Relaxed surfaces of CIn4BeZr30Bi18 (P31m)

Miller indices refer to the conventional cell with roughly a = 8.9 Å, c = 18.0 Å. A slab's termination, or an adsorbate's site, needn't be the most stable one. Unless it was free, the lattice is the bulk crystal's, which may come from another functional.

A (0001) slab (1 Be, 18 Bi, 1 C, 4 In and 30 Zr atoms), relaxed in r2SCAN with the first 33 atoms held:
54
Lattice="8.8371 0 0 -4.4186 7.6532 0 0 0 33.0534" pbc="T T F"
Zr 2.304 0 11.813
Zr -1.152 1.995 11.813
Zr 3.267 5.658 11.813
Bi 5.368 0 11.988
Bi 1.735 3.005 11.988
Bi -2.684 4.648 11.988
In 0 0 13.446
Zr 4.419 2.551 13.482
Zr 0 5.102 13.482
Bi 3.377 0 14.946
Bi -1.689 2.925 14.946
Bi 2.73 4.729 14.946
Zr 6.361 0 14.976
Zr 1.238 2.144 14.976
Zr -3.181 5.509 14.976
In 0 0 16.462
Zr 4.419 2.551 16.47
Zr 0 5.102 16.47
Zr 2.518 0 17.962
Bi 5.493 0 17.992
Zr -1.259 2.181 17.962
Bi 1.672 2.896 17.992
Bi -2.746 4.757 17.992
Zr 3.159 5.472 17.962
In 0 0 19.345
Zr 4.419 2.551 19.45
Zr 0 5.102 19.45
Bi 3.559 0 20.955
Bi -1.779 3.082 20.955
Bi 2.639 4.571 20.955
Zr 6.77 0 21.3
Zr 1.033 1.79 21.3
Zr -3.385 5.863 21.3
In 0 0 7.212
Zr 4.419 2.551 7.747
Bi -1.689 3.078 8.733
Bi 2.597 4.652 8.733
Bi -0.908 7.577 8.733
Zr 6.631 0.077 9.295
Zr 1.17 1.872 9.295
Zr 5.455 5.704 9.295
Zr 0 5.102 10.391
Zr 4.419 2.551 10.505
Be 0 0 10.585
Zr 0 5.102 22.482
C 0 0 22.562
Zr 4.419 2.551 22.573
Zr -0.99 1.785 23.608
Zr 3.368 5.903 23.608
Zr -2.378 7.618 23.608
Bi 5.335 0.08 24.331
Bi 1.821 2.993 24.331
Bi 6.1 4.58 24.331
Zr 0 5.102 25.239

A (0001) slab (1 Be, 18 Bi, 1 C, 4 In and 30 Zr atoms), relaxed in r2SCAN with the first 27 atoms held:
54
Lattice="8.8371 0 0 -4.4186 7.6532 0 0 0 31.5938" pbc="T T F"
Zr 2.304 0 11.813
Zr -1.152 1.995 11.813
Zr 3.267 5.658 11.813
Bi 5.368 0 11.988
Bi 1.735 3.005 11.988
Bi -2.684 4.648 11.988
In 0 0 13.446
Zr 4.419 2.551 13.482
Zr 0 5.102 13.482
Bi 3.377 0 14.946
Bi -1.689 2.925 14.946
Bi 2.73 4.729 14.946
Zr 6.361 0 14.976
Zr 1.238 2.144 14.976
Zr -3.181 5.509 14.976
In 0 0 16.462
Zr 4.419 2.551 16.47
Zr 0 5.102 16.47
Zr 2.518 0 17.962
Bi 5.493 0 17.992
Zr -1.259 2.181 17.962
Bi 1.672 2.896 17.992
Bi -2.746 4.757 17.992
Zr 3.159 5.472 17.962
In 0 0 19.345
Zr 4.419 2.551 19.45
Zr 0 5.102 19.45
In 0 0 7.237
Zr 4.419 2.551 7.684
Zr 0 5.102 7.684
Bi 3.394 0 8.693
Bi -1.697 2.939 8.693
Bi 2.722 4.714 8.693
Zr 6.516 0 9.249
Zr 1.161 2.01 9.249
Zr -3.258 5.643 9.249
Be 0 0 10.52
Zr 4.419 2.551 10.477
Zr 0 5.102 10.477
Bi 3.568 0 20.951
Bi -1.784 3.09 20.951
Bi 2.634 4.563 20.951
Zr 6.707 0 21.22
Zr 1.065 1.845 21.22
Zr -3.353 5.808 21.22
C 0 0 22.436
Zr 4.419 2.551 22.573
Zr 0 5.102 22.573
Zr 1.968 0 23.547
Zr -0.984 1.705 23.547
Zr 3.434 5.948 23.547
Bi 5.354 0 24.16
Bi 1.741 3.016 24.16
Bi -2.677 4.637 24.16

A (10-10) slab (2 Be, 36 Bi, 2 C, 8 In and 60 Zr atoms), relaxed in r2SCAN:
108
Lattice="8.8371 0 0 0 18.0534 0 0 0 28.8168" pbc="T T F"
Bi 6.244 7.557 7.412
Bi 2.612 10.391 7.43
Bi 6.272 13.545 7.439
Bi 6.242 1.573 7.503
Bi 2.587 4.414 7.467
Bi 2.57 16.529 7.486
Zr 8.831 3.024 8.215
Zr 8.826 5.997 8.228
Zr 0.011 8.993 8.188
Zr 0.027 11.992 8.234
Zr 8.829 15.011 8.213
Zr 8.827 0.005 8.279
Zr 5.81 10.537 8.304
Zr 3.024 13.408 8.254
Zr 5.632 4.774 8.473
Zr 3.192 7.278 8.556
Zr 3.405 1.142 8.906
Zr 5.463 16.931 8.874
In 4.423 9.01 10.438
In 4.422 11.977 10.411
In 4.393 14.809 10.414
In 4.431 3.258 10.516
Be 4.41 5.96 10.533
Zr 6.538 1.268 10.647
Bi 7.754 4.452 10.65
Zr 1.985 4.658 10.564
Zr 6.727 7.362 10.553
Bi 0.973 7.534 10.649
Zr 1.928 10.511 10.568
Bi 7.76 10.466 10.631
Bi 1.125 13.543 10.635
Zr 6.955 13.479 10.576
Zr 2.306 16.776 10.649
C 4.421 18.045 10.644
Bi 0.929 1.582 10.676
Bi 7.934 16.48 10.678
Zr 3.428 1.259 12.393
Zr 5.398 16.763 12.352
Zr 3.298 7.385 12.547
Zr 5.587 4.66 12.687
Zr 5.604 10.523 12.701
Zr 3.235 13.479 12.751
Zr 8.823 3.034 13.178
Zr 8.825 6.001 13.164
Zr 8.825 9.022 13.168
Zr 0.01 12.008 13.154
Zr 0.036 14.979 13.168
Zr 0.01 18.047 13.184
Bi 2.709 4.477 13.491
Bi 2.708 10.486 13.508
Bi 6.128 13.517 13.477
Bi 6.158 7.537 13.58
Bi 6.199 1.565 13.652
Bi 2.64 16.477 13.683
Bi 7.058 16.477 15.134
Bi 1.78 1.565 15.164
Bi 1.74 7.537 15.237
Bi 7.127 4.477 15.326
Bi 7.127 10.486 15.309
Bi 1.709 13.517 15.34
Zr 4.405 3.034 15.639
Zr 4.406 9.022 15.649
Zr 4.454 14.979 15.649
Zr 4.429 18.047 15.633
Zr 4.406 6.001 15.652
Zr 4.429 12.008 15.663
Zr 1.169 4.66 16.13
Zr 1.185 10.523 16.116
Zr 7.654 13.479 16.066
Zr 7.717 7.385 16.269
Zr 7.846 1.259 16.424
Zr 0.98 16.763 16.465
Bi 5.348 1.582 18.14
Bi 3.515 16.48 18.139
Zr 2.119 1.268 18.17
Bi 3.336 4.452 18.167
Bi 5.392 7.534 18.168
Bi 3.342 10.466 18.186
Zr 6.347 10.511 18.249
Zr 2.536 13.479 18.241
Bi 5.543 13.543 18.182
Zr 6.724 16.776 18.168
C 0.002 18.045 18.173
In 0.013 3.258 18.301
Zr 6.404 4.658 18.253
Be 8.829 5.96 18.284
Zr 2.309 7.362 18.264
In 0.004 9.01 18.379
In 0.004 11.977 18.406
In 8.811 14.809 18.403
Zr 7.824 1.142 19.911
Zr 1.044 16.931 19.943
Zr 1.214 4.774 20.344
Zr 7.61 7.278 20.261
Zr 4.408 0.005 20.538
Zr 1.391 10.537 20.513
Zr 4.413 3.024 20.601
Zr 4.407 5.997 20.588
Zr 4.429 8.993 20.629
Zr 4.445 11.992 20.583
Zr 7.443 13.408 20.563
Zr 4.41 15.011 20.604
Bi 1.824 1.573 21.314
Bi 7.005 4.414 21.349
Bi 6.989 16.529 21.331
Bi 1.825 7.557 21.405
Bi 7.03 10.391 21.387
Bi 1.854 13.545 21.378

A (10-11) slab (2 Be, 36 Bi, 2 C, 8 In and 60 Zr atoms), relaxed in r2SCAN with the first 44 atoms held:
108
Lattice="8.8371 0 0 4.4186 19.6086 0 0 0 28.955" pbc="T T F"
Zr 5.656 7.525 11.832
Zr 7.804 17.059 11.833
Bi 7.058 13.978 11.931
Be 4.419 2.49 12.027
Zr 8.837 9.06 12.041
Zr 4.419 15.624 12.053
Bi 6.091 10.596 12.317
Zr 6.723 3.776 12.572
Bi 0.949 3.938 12.64
Zr 3.159 10.289 12.964
Bi 10.605 16.875 13.138
In 4.419 5.28 13.209
Zr 8.837 11.804 13.204
Zr 4.419 18.419 13.237
Bi 11.476 13.396 13.303
Zr 5.631 0.467 13.449
Zr 1.943 6.688 13.806
Bi 7.796 6.661 13.795
Bi 7.152 19.584 14.131
Zr 8.837 1.536 14.393
Zr 3.267 2.997 14.409
In 4.419 8.057 14.386
Zr 8.837 14.628 14.401
Bi 6.186 16.278 14.546
Zr 5.452 13.209 14.627
Zr 6.937 9.438 14.972
Bi 9.911 9.466 14.984
Bi 6.153 2.765 15.407
In 4.419 10.712 15.512
Zr 8.837 4.317 15.572
Zr 12.223 15.469 15.585
Zr 8.837 17.423 15.586
Zr 5.656 5.852 15.78
Bi 11.571 18.876 15.803
Bi 7.977 12.194 16.14
Zr 11.189 12.511 16.275
Bi 2.73 5.519 16.487
Zr 5.631 18.728 16.63
Zr 4.419 0.54 16.742
Zr 8.837 7.068 16.738
C 4.419 13.637 16.752
Bi 1.735 2.123 16.92
Zr 3.159 8.587 16.98
Zr 6.484 14.771 17.233
Bi 10.629 19.213 7.582
In 8.774 13.429 7.694
Bi 5.597 12.35 7.939
Zr 9.807 16.166 7.947
Bi 1.62 5.854 8.243
Zr 11.458 12.383 8.2
Bi 2.612 2.104 8.546
Zr 8.769 0.687 8.712
Zr 4.293 7.197 8.81
Zr 10.093 9.004 8.823
Zr 7.947 18.373 8.766
Bi 3.586 15.16 9.041
Bi 7.15 8.661 9.231
Zr 6.978 15.33 9.264
Zr 5.62 2.08 9.622
Zr 8.88 3.505 9.747
Bi 6.21 5.037 9.688
Zr 4.341 10.053 9.784
Zr 7.635 11.698 9.929
C 8.858 16.536 9.874
Bi 5.337 17.981 10.231
Zr 10.974 17.766 10.318
Zr 3.257 4.551 10.63
Bi 10.463 11.365 10.667
Zr 8.777 6.338 10.838
Zr 9.852 14.662 10.826
Zr 4.427 12.782 10.868
In 4.43 0.004 11.021
Bi 2.684 7.796 11.158
Bi 7.801 1.129 11.475
Zr 1.998 1.307 11.504
Bi 9.713 15.05 17.378
Bi 6.131 8.346 17.627
Zr 4.395 3.354 17.913
Zr 8.847 9.785 17.903
Zr 7.761 1.612 18.011
Zr 5.499 11.691 17.997
In 4.386 16.612 18.034
Bi 7.17 4.808 18.084
Bi 7.751 17.73 18.374
Zr 10.772 17.919 18.586
Zr 3.426 14.042 18.771
Zr 1.156 4.442 18.9
Be 4.413 19.003 18.93
Zr 4.432 6.103 18.97
Bi 11.329 11.116 19.145
Zr 8.575 12.626 19.082
Zr 2.115 0.741 19.591
Bi 10.492 7.472 19.567
Bi 5.251 1.084 19.763
Zr 7.578 7.153 19.958
Zr 4.453 8.888 19.993
Zr 8.818 15.546 20.197
Bi 6.172 14.197 20.371
Zr 5.67 17.244 20.434
Zr 6.32 3.869 20.639
Bi 7.291 10.213 20.569
Bi 3.243 3.841 20.896
Zr 4.817 11.712 20.866
In 8.935 2.413 20.989
Zr 12.079 19.452 20.998
Zr 8.677 18.234 21.131
Bi 11.396 16.516 21.374
In 8.712 5.242 21.824

A (10-12) slab (2 Be, 36 Bi, 2 C, 8 In and 60 Zr atoms), relaxed in r2SCAN with the first 42 atoms held:
108
Lattice="8.8371 0 0 0 23.6688 0 0 0 27.8313" pbc="T T F"
In 4.419 1.9 11.988
Zr 0 5.856 11.998
Zr 4.419 9.779 11.98
C 0 13.773 12.021
Zr 4.419 17.734 12.035
Zr 0 21.642 12.004
Zr 3.267 23.032 12.454
Zr 1.033 11.682 12.595
Bi 6.091 7.24 12.719
Bi 7.152 19.056 12.674
Zr 2.066 14.711 12.817
Bi 7.796 3.044 12.958
Zr 1.943 3.066 12.978
Bi 5.302 14.971 13.037
Zr 3.159 6.755 13.245
Bi 6.153 22.513 13.337
Bi 7.058 10.584 13.358
Zr 1.212 18.669 13.42
In 4.419 4.2 13.939
Zr 0 8.129 13.926
Zr 4.419 19.992 13.95
Zr 0 0.277 13.957
Zr 4.419 12.119 13.963
In 0 16.23 14.105
Zr 7.804 13.555 14.182
Bi 2.639 9.62 14.494
Zr 5.656 1.68 14.613
Bi 1.735 21.45 14.591
Zr 6.937 5.344 14.909
Bi 1.074 5.367 14.928
Bi 3.37 17.169 14.9
Zr 6.413 17.311 15.021
Bi 2.73 1.152 15.189
Zr 7.685 20.664 15.248
Bi 1.768 12.991 15.372
Zr 5.452 9.048 15.702
In 4.419 6.4 15.804
Zr 0 2.556 15.89
Zr 0 10.469 15.909
Zr 4.419 14.434 15.927
Be 0 18.308 15.866
Zr 4.419 22.296 15.903
Bi 1.708 3.777 7.391
In 0.318 9.048 7.623
In 4.233 20.414 8.068
Zr 0.225 1.265 8.234
Zr 5.405 23.311 8.168
Zr 4.395 4.979 8.366
Bi 6.26 2.559 8.503
Zr 1.266 6.614 8.822
Bi 8.074 21.994 8.854
Bi 5.479 10.172 8.992
Bi 7.183 6.319 9.122
In 8.526 11.478 9.131
Zr 2.456 10.281 9.307
Bi 6.03 18.037 9.331
Zr 2.376 22.46 9.292
Zr 3.257 1.999 9.429
Zr 8.816 3.594 10.056
Zr 4.395 7.468 10.128
Zr 0.935 13.86 10.118
Zr 4.61 15.466 10.205
Zr 8.81 19.308 10.204
Be 4.467 23.429 10.323
Bi 1.787 16.798 10.396
Zr 7.61 9.023 10.724
Zr 5.718 21.055 10.676
Bi 2.718 4.922 10.778
Zr 6.808 0.675 10.944
Bi 3.613 12.611 10.878
Bi 0.983 0.823 11.099
Zr 5.712 4.441 11.225
Bi 2.789 20.232 11.214
Bi 1.628 8.424 11.318
Zr 6.886 12.818 11.255
Zr 7.782 15.991 11.499
Bi 7.175 23.624 16.489
Zr 1.185 15.946 16.642
Zr 3.102 3.911 16.697
Bi 6.189 12.026 16.682
Bi 7.947 7.599 16.761
Zr 2.098 19.388 16.779
Zr 2.264 7.842 16.972
Bi 5.25 19.528 16.965
Bi 6.111 3.501 17.093
Zr 1.175 23.167 17.186
Zr 3.354 10.957 17.266
Bi 7.062 15.342 17.53
C 4.388 8.815 17.693
Zr 4.298 16.701 17.727
Zr 4.456 0.953 17.781
Zr 8.835 4.822 17.826
Zr 0.211 12.863 17.819
Zr 7.72 18.242 17.96
Zr 5.51 6.548 18.365
Zr 6.388 9.629 18.487
In 0.068 20.774 18.624
Zr 6.203 21.953 18.585
Bi 2.819 14.225 18.668
Bi 1.603 2.117 18.794
Bi 3.212 21.875 18.843
Zr 7.47 1.647 18.968
Bi 0.81 10.109 19.036
Bi 2.555 5.826 19.378
Zr 4.472 3.449 19.541
Zr 8.573 7.19 19.616
Zr 3.529 8.715 19.585
Bi 7.077 4.707 20.428
